Relaxed structures: Pnma Pt3Ge2(100) on Fm-3m CaF2(111)

1 cell of Pt3Ge2(100) on 4 of CaF2(111), with [001] along [1-21]; the film is strained by +1.4% and −3.4% in the plane and +1.1% along its normal. The learned potential PET-MAD placed the film on the substrate, for up to three pairs of terminations. DFT then relaxed up to 6 Å on each side of the interface, with the rest of the substrate held and the rest of the film rigid, and the same atoms of each slab alone.

The interface (24 Ca, 48 F, 16 Ge and 24 Pt atoms), relaxed in r2SCAN+rVV10:
112
Lattice="0 6.6465 0 -7.6747 0 0 0 0 43.2" pbc="T T F"
F -7.67 0.002 6.537
F -3.833 0.002 6.537
F -5.752 3.325 6.537
F -1.914 3.325 6.537
Ca -5.754 1.106 7.346
Ca -1.917 1.106 7.346
Ca -7.673 4.429 7.346
Ca -3.835 4.429 7.346
F -7.67 2.216 8.136
F -3.833 2.216 8.136
F -5.752 5.539 8.136
F -1.914 5.539 8.136
F -5.756 1.107 9.678
F -1.918 1.107 9.678
F -3.837 4.431 9.678
F 0 4.431 9.678
Ca -3.841 2.215 10.462
Ca -0.004 2.215 10.462
Ca -5.76 5.538 10.462
Ca -1.922 5.538 10.462
F -5.756 3.322 11.251
F -1.919 3.322 11.251
F -3.837 6.645 11.251
F 0 6.645 11.251
F -3.837 2.216 12.822
F 0 2.216 12.822
F -5.756 5.539 12.822
F -1.919 5.539 12.822
Ca -3.837 0 13.605
Ca 0 0 13.605
Ca -5.756 3.323 13.605
Ca -1.919 3.323 13.605
F -5.756 1.108 14.388
F -1.919 1.108 14.388
F -3.837 4.431 14.388
F 0 4.431 14.388
F -3.837 0 15.955
F 0 0 15.955
F -5.756 3.323 15.955
F -1.919 3.323 15.955
Ca -5.756 1.108 16.738
Ca -1.919 1.108 16.738
Ca -3.837 4.431 16.738
Ca 0 4.431 16.738
F -3.837 2.216 17.522
F 0 2.216 17.522
F -5.756 5.539 17.522
F -1.919 5.539 17.522
F -5.76 1.117 19.087
F -1.925 1.111 19.086
F -3.843 4.436 19.086
F -0.004 4.431 19.086
Ca -3.848 2.221 19.872
Ca -0.003 2.221 19.866
Ca -5.76 5.546 19.867
Ca -1.928 5.543 19.861
F -0.004 0 20.641
F -3.848 0.011 20.657
F -5.759 3.345 20.665
F -1.932 3.32 20.652
F -7.671 2.22 22.188
F -3.874 2.217 22.22
F -1.932 5.547 22.176
F -5.76 5.568 22.216
Ca -3.844 0.02 22.996
Ca -1.917 3.319 22.975
Ca -5.771 3.365 23.008
Ca -0.036 6.634 22.966
F -1.918 1.109 23.706
F -0.031 4.434 23.717
F -3.799 4.458 23.737
F -5.831 1.139 23.776
Pt -6.15 0.569 26.054
Pt -3.213 0.859 26.201
Pt -3.234 3.924 26.189
Pt -6.164 4.172 26.319
Ge -0.826 0.736 26.735
Ge -0.875 4.052 26.857
Ge -4.819 2.357 27.191
Ge -4.566 5.752 27.195
Pt -7.163 2.325 28.229
Pt -2.219 5.737 28.225
Pt -2.294 2.438 28.343
Pt -7.094 5.908 28.319
Pt -4.724 2.265 29.699
Pt -4.665 5.912 29.686
Ge -6.446 4.105 30.084
Ge -2.629 0.781 30.218
Ge -2.968 4.09 30.154
Ge -6.739 0.792 30.291
Pt -0.865 5.591 30.643
Pt -0.838 2.616 30.682
Pt -6.157 5.75 32.141
Pt -3.236 5.753 32.143
Pt -6.15 2.466 32.168
Pt -3.229 2.463 32.155
Ge -0.86 5.75 33.141
Ge -0.855 2.457 33.187
Ge -4.694 0.775 33.436
Ge -4.693 4.114 33.479
Pt -7.028 0.763 34.377
Pt -2.363 0.771 34.378
Pt -7.02 4.125 34.4
Pt -2.369 4.121 34.396
Pt -4.696 0.531 36.013
Pt -4.695 4.351 36.045
Ge -6.38 2.436 36.329
Ge -3.008 2.437 36.339
Ge -6.872 5.77 36.439
Ge -2.512 5.766 36.436
Pt -0.858 1.05 36.677
Pt -0.858 3.831 36.682

The strained slab of Pnma Pt3Ge2(100) alone (16 Ge and 24 Pt atoms), relaxed in r2SCAN+rVV10:
40
Lattice="0 6.6465 0 -7.6747 0 0 0 0 24" pbc="T T F"
Pt -6.191 0.832 6.753
Pt -3.291 0.853 6.758
Pt -3.279 4.144 6.884
Pt -6.206 4.162 6.882
Ge -0.903 0.846 7.277
Ge -0.905 4.156 7.493
Ge -4.754 2.467 7.817
Ge -4.731 5.85 7.796
Pt -7.185 2.424 8.894
Pt -2.304 2.427 8.903
Pt -7.183 5.897 8.888
Pt -2.292 5.896 8.881
Pt -4.745 2.332 10.309
Pt -4.738 5.988 10.285
Ge -6.479 4.159 10.709
Ge -3.003 4.157 10.71
Ge -6.796 0.842 10.859
Ge -2.684 0.842 10.855
Pt -0.898 2.686 11.287
Pt -0.907 5.651 11.257
Pt -6.205 5.8 12.742
Pt -3.284 5.804 12.744
Pt -6.198 2.516 12.769
Pt -3.277 2.513 12.756
Ge -0.908 5.801 13.742
Ge -0.903 2.507 13.788
Ge -4.742 0.826 14.037
Ge -4.741 4.165 14.08
Pt -7.076 0.814 14.978
Pt -2.411 0.821 14.979
Pt -7.068 4.175 15.001
Pt -2.417 4.171 14.996
Pt -4.743 0.582 16.614
Pt -4.743 4.401 16.646
Ge -6.428 2.486 16.93
Ge -3.056 2.488 16.94
Ge -6.92 5.82 17.04
Ge -2.56 5.817 17.037
Pt -0.906 1.1 17.278
Pt -0.906 3.881 17.283

The interface (24 Ca, 48 F, 16 Ge and 24 Pt atoms), relaxed in r2SCAN+rVV10:
112
Lattice="0 6.6465 0 -7.6747 0 0 0 0 44.8" pbc="T T F"
F -7.67 0.002 7.264
F -3.833 0.002 7.264
F -5.752 3.325 7.264
F -1.914 3.325 7.264
Ca -5.754 1.106 8.073
Ca -1.917 1.106 8.073
Ca -7.673 4.429 8.073
Ca -3.835 4.429 8.073
F -7.67 2.216 8.864
F -3.833 2.216 8.864
F -5.752 5.539 8.864
F -1.914 5.539 8.864
F -5.756 1.107 10.406
F -1.918 1.107 10.406
F -3.837 4.431 10.406
F 0 4.431 10.406
Ca -3.841 2.215 11.19
Ca -0.004 2.215 11.19
Ca -5.76 5.538 11.19
Ca -1.922 5.538 11.19
F -5.756 3.322 11.978
F -1.919 3.322 11.978
F -3.837 6.645 11.978
F 0 6.645 11.978
F -3.837 2.216 13.55
F 0 2.216 13.55
F -5.756 5.539 13.55
F -1.919 5.539 13.55
Ca -3.837 0 14.333
Ca 0 0 14.333
Ca -5.756 3.323 14.333
Ca -1.919 3.323 14.333
F -5.756 1.108 15.116
F -1.919 1.108 15.116
F -3.837 4.431 15.116
F 0 4.431 15.116
F -3.837 0 16.683
F 0 0 16.683
F -5.756 3.323 16.683
F -1.919 3.323 16.683
Ca -5.756 1.108 17.466
Ca -1.919 1.108 17.466
Ca -3.837 4.431 17.466
Ca 0 4.431 17.466
F -3.837 2.216 18.249
F 0 2.216 18.249
F -5.756 5.539 18.249
F -1.919 5.539 18.249
F -5.756 1.102 19.815
F -1.913 1.103 19.815
F -7.672 4.433 19.814
F -3.834 4.433 19.815
Ca -7.671 2.21 20.586
Ca -3.834 2.213 20.593
Ca -5.749 5.538 20.602
Ca -1.918 5.539 20.602
F -3.833 0.005 21.386
F -5.753 3.323 21.369
F -1.913 3.324 21.369
F -7.67 6.631 21.401
F -7.668 2.217 22.898
F -3.829 2.228 22.919
F -5.716 5.519 22.949
F -1.944 5.523 22.949
Ca -3.829 0.026 23.743
Ca -5.776 3.308 23.692
Ca -1.887 3.31 23.691
Ca -7.665 6.64 23.733
F -5.767 1.122 24.432
F -1.885 1.125 24.437
F -7.668 4.425 24.476
F -3.83 4.353 24.552
Pt -3.643 3.972 26.906
Pt -3.666 0.208 27.051
Ge -5.368 2.089 27.237
Ge -1.946 2.1 27.285
Ge -1.531 5.489 27.296
Ge -5.771 5.491 27.35
Pt -7.498 0.689 27.638
Pt -7.482 3.533 27.588
Pt -5.162 3.785 29.222
Pt -2.136 3.841 29.206
Pt -5.204 0.517 29.342
Pt -2.12 0.468 29.337
Ge -7.49 3.784 30.148
Ge -7.498 0.495 30.291
Ge -3.642 2.173 30.486
Ge -3.67 5.453 30.462
Pt -6.029 2.207 31.521
Pt -1.283 2.21 31.502
Pt -6.042 5.409 31.485
Pt -1.27 5.409 31.494
Pt -3.651 2.311 33.005
Pt -3.656 5.302 32.967
Ge -5.427 0.479 33.397
Ge -1.883 0.48 33.399
Ge -5.723 3.799 33.524
Ge -1.582 3.8 33.517
Pt -7.492 5.618 33.94
Pt -7.497 1.994 33.989
Pt -5.066 2.088 35.405
Pt -2.254 2.089 35.414
Pt -5.057 5.515 35.375
Pt -2.256 5.51 35.369
Ge -7.478 5.478 36.429
Ge -7.497 2.119 36.507
Ge -3.654 3.806 36.788
Ge -3.653 0.471 36.924
Pt -1.263 0.433 37.53
Pt -6.038 0.452 37.539
Pt -6.029 3.822 37.465
Pt -1.272 3.839 37.456

The strained slab of Pnma Pt3Ge2(100) alone (16 Ge and 24 Pt atoms), relaxed in r2SCAN+rVV10:
40
Lattice="0 6.6465 0 -7.6747 0 0 0 0 24" pbc="T T F"
Pt -3.639 0.264 6.728
Pt -3.639 4.024 6.712
Ge -5.343 2.138 6.942
Ge -1.936 2.138 6.949
Ge -5.725 5.476 7.062
Ge -1.553 5.476 7.057
Pt -7.476 0.739 7.4
Pt -7.477 3.575 7.371
Pt -5.166 0.494 9.039
Pt -2.112 0.488 9.038
Pt -5.168 3.779 9.011
Pt -2.11 3.785 9.011
Ge -7.477 3.784 9.939
Ge -7.476 0.488 9.995
Ge -3.638 2.159 10.231
Ge -3.641 5.444 10.192
Pt -6.023 5.431 11.235
Pt -1.257 5.434 11.237
Pt -6.014 2.167 11.269
Pt -1.263 2.165 11.265
Pt -3.636 2.307 12.749
Pt -3.641 5.297 12.71
Ge -5.412 0.475 13.14
Ge -1.868 0.475 13.142
Ge -5.708 3.795 13.268
Ge -1.567 3.796 13.26
Pt -7.482 1.989 13.732
Pt -7.477 5.614 13.684
Pt -5.051 2.083 15.149
Pt -5.042 5.511 15.118
Pt -2.241 5.506 15.112
Pt -2.239 2.085 15.157
Ge -7.463 5.474 16.173
Ge -7.482 2.115 16.25
Ge -3.639 3.802 16.532
Ge -3.638 0.467 16.667
Pt -6.014 3.817 17.208
Pt -1.257 3.834 17.199
Pt -6.023 0.448 17.282
Pt -1.248 0.429 17.274
